Computed properties of Li3AcAs2 (P-3m1)

This crystal was built from Li3AcP2 (P-3m1; itself a constructed crystal) by replacing P by As.

r2SCAN: meta-GGA DFT (our DFT code), gave the structure
HSE06: hybrid DFT (our DFT code), relaxed for itself
PBEsol: plane-wave DFT (our DFT code), relaxed for itself
SevenNet-l3i5: machine-learned potential, relaxed for itself

Computing times, on virtual CPUs of a shared Intel Xeon server
Method | k-points | One run
r2SCAN (our DFT code) | 10×10×6 | 1.8 min on 1 CPU
r2SCAN (VASP) | 10×10×6 | not given
PBEsol (our DFT code) | 10×10×6 | 2.9 min on 1 CPU
MGGAC (VASP) | 10×10×6 | not given
r2SCAN+SOC (our DFT code) | 10×10×6 | 95 s on 2 CPUs
HSE06 (our DFT code) | 10×10×6 | 73 s on 12 CPUs
HSE12 (our DFT code) | 10×10×6 | 87 s on 12 CPUs
SevenNet-l3i5 | n/a | under 1 s on 1 CPU
One run is the wall time to compute the 6-atom cell from scratch, at fixed geometry with those k-points, plus any analysis of its bands, orbitals and charges, which differs between methods.

Spin-orbit coupling is left out of the properties listed below, though the crystal holds Ac.

Property | r2SCAN | HSE06 | PBEsol | SevenNet-l3i5
Band gap (eV) | 0.98 | 1.10 | 0.52 | n/a
Formation energy (eV/atom) | −1.159 | −1.137 | −0.994 | −0.964
Volume per atom (Å³) | 20.54 | 20.34 | 19.87 | 20.63
Bulk modulus (GPa) | n/a | 51 | 51 | 44
Harmonic-mean electron mass (m_e) | 0.336 | 0.309 | 0.249 | n/a
Harmonic-mean hole mass (m_e) | 0.39 | 0.35 | 0.35 | n/a
Shear modulus (GPa) | n/a | 39 | 39 | 21
Debye temperature from elasticity (K) | n/a | 324 | 321 | 238
Highest TO phonon at Γ (cm⁻¹) | n/a | 390 | 397 | 316

In r2SCAN the gap is indirect; the valence edge is mainly As p; the conduction edge is mainly Ac d.

At 0 K, PBEsol finds no imaginary vibration at the zone centre.

{"space_group": "P-3m1 (No. 164)", "abc_angstrom": [4.427, 4.427, 7.261], "angles": [90, 90, 120], "sites": [["Li", "1a", 0, 0, 0], ["Li", "2d", 0.3333, 0.6667, 0.1331], ["As", "2d", 0.6667, 0.3333, 0.2323], ["Ac", "1b", 0, 0, 0.5]]}